Relaxed structures: P4/nmm AcOBr(001) on I-42m Cu2HgSiTe4(001)

2 cells of AcOBr(001) on 1 of Cu2HgSiTe4(001), with [1-10] along [100]; the film is strained by +0.8% and +0.8% in the plane and −0.9% along its normal. The learned potential PET-MAD placed the film on the substrate, for up to three pairs of terminations. DFT then relaxed up to 6 Å on each side of the interface, with the rest of the substrate held and the rest of the film rigid, and the same atoms of each slab alone.

The interface (12 Ac, 12 Br, 8 Cu, 4 Hg, 12 O, 4 Si and 16 Te atoms), relaxed in r2SCAN+rVV10:
68
Lattice="6.1213 0 0 0 6.1213 0 0 0 57.6" pbc="T T F"
Cu 3.059 0.046 7.026
Te 4.968 1.529 7.054
Te 1.196 4.625 7.054
Hg 3.053 3.045 8.552
Si 6.12 6.12 8.717
Te 1.426 1.411 10.278
Te 4.687 4.707 10.27
Cu 3.061 0 11.623
Cu 0 3.061 11.623
Te 4.463 1.659 12.974
Te 1.659 4.463 12.974
Hg 0 0 14.571
Si 3.061 3.061 14.571
Te 1.659 1.659 16.169
Te 4.463 4.463 16.169
Cu 3.061 0 17.52
Cu 0 3.061 17.52
Te 4.719 1.402 18.87
Te 1.402 4.719 18.87
Si 0 0 20.468
Hg 3.061 3.061 20.468
Te 1.402 1.402 22.066
Te 4.719 4.719 22.066
Cu 3.061 0 23.416
Cu 0 3.061 23.416
Te 4.458 1.676 24.744
Te 1.659 4.449 24.747
Hg 6.118 0.008 26.302
Si 3.059 3.063 26.37
Te 1.817 1.478 27.919
Te 4.362 4.594 27.92
Cu 6.063 2.932 28.556
Br 4.704 1.501 30.375
Br 1.457 4.604 30.383
Ac 1.55 1.526 31.867
Ac 4.611 4.579 31.867
O 0.018 3.052 33.104
O 3.082 3.052 33.085
O 0.018 6.115 33.108
O 3.082 6.116 33.082
Ac 4.612 1.522 34.325
Ac 1.549 4.585 34.319
Br 1.55 1.523 35.794
Br 4.611 4.584 35.794
Br 4.613 1.519 37.795
Br 1.552 4.58 37.795
Ac 1.549 1.52 39.278
Ac 4.61 4.58 39.278
O 0.02 3.05 40.513
O 3.078 3.053 40.51
O 0.017 6.113 40.51
O 3.081 6.11 40.513
Ac 4.609 1.522 41.743
Ac 1.549 4.583 41.743
Br 1.55 1.523 43.228
Br 4.611 4.584 43.228
Br 4.613 1.519 45.229
Br 1.552 4.58 45.229
Ac 1.553 1.521 46.678
Ac 4.614 4.582 46.678
O 0.027 3.053 47.908
O 3.088 3.055 47.905
O 0.028 6.116 47.905
O 3.088 6.114 47.908
Ac 4.615 1.528 49.117
Ac 1.554 4.589 49.117
Br 1.551 1.526 50.666
Br 4.611 4.586 50.666

The strained slab of P4/nmm AcOBr(001) alone (12 Ac, 12 Br and 12 O atoms), relaxed in r2SCAN+rVV10:
36
Lattice="6.1213 0 0 0 6.1213 0 0 0 33.6" pbc="T T F"
Br 4.613 1.518 6.611
Br 1.552 4.579 6.611
Ac 1.552 1.519 8.158
Ac 4.613 4.58 8.158
O 0.023 3.048 9.388
O 3.082 3.049 9.389
O 0.022 6.109 9.388
O 3.083 6.109 9.389
Ac 4.612 1.517 10.61
Ac 1.552 4.578 10.61
Br 1.551 1.515 12.084
Br 4.611 4.576 12.084
Br 4.613 1.511 14.085
Br 1.552 4.572 14.085
Ac 1.55 1.512 15.567
Ac 4.611 4.572 15.567
O 0.021 3.042 16.802
O 3.078 3.045 16.799
O 0.017 6.105 16.799
O 3.081 6.102 16.802
Ac 4.61 1.514 18.033
Ac 1.549 4.575 18.033
Br 1.551 1.515 19.517
Br 4.611 4.576 19.517
Br 4.613 1.511 21.519
Br 1.552 4.572 21.519
Ac 1.553 1.513 22.968
Ac 4.614 4.574 22.968
O 0.028 3.045 24.198
O 3.089 3.047 24.194
O 0.028 6.108 24.194
O 3.088 6.106 24.198
Ac 4.615 1.52 25.407
Ac 1.555 4.581 25.407
Br 1.551 1.518 26.955
Br 4.612 4.578 26.955
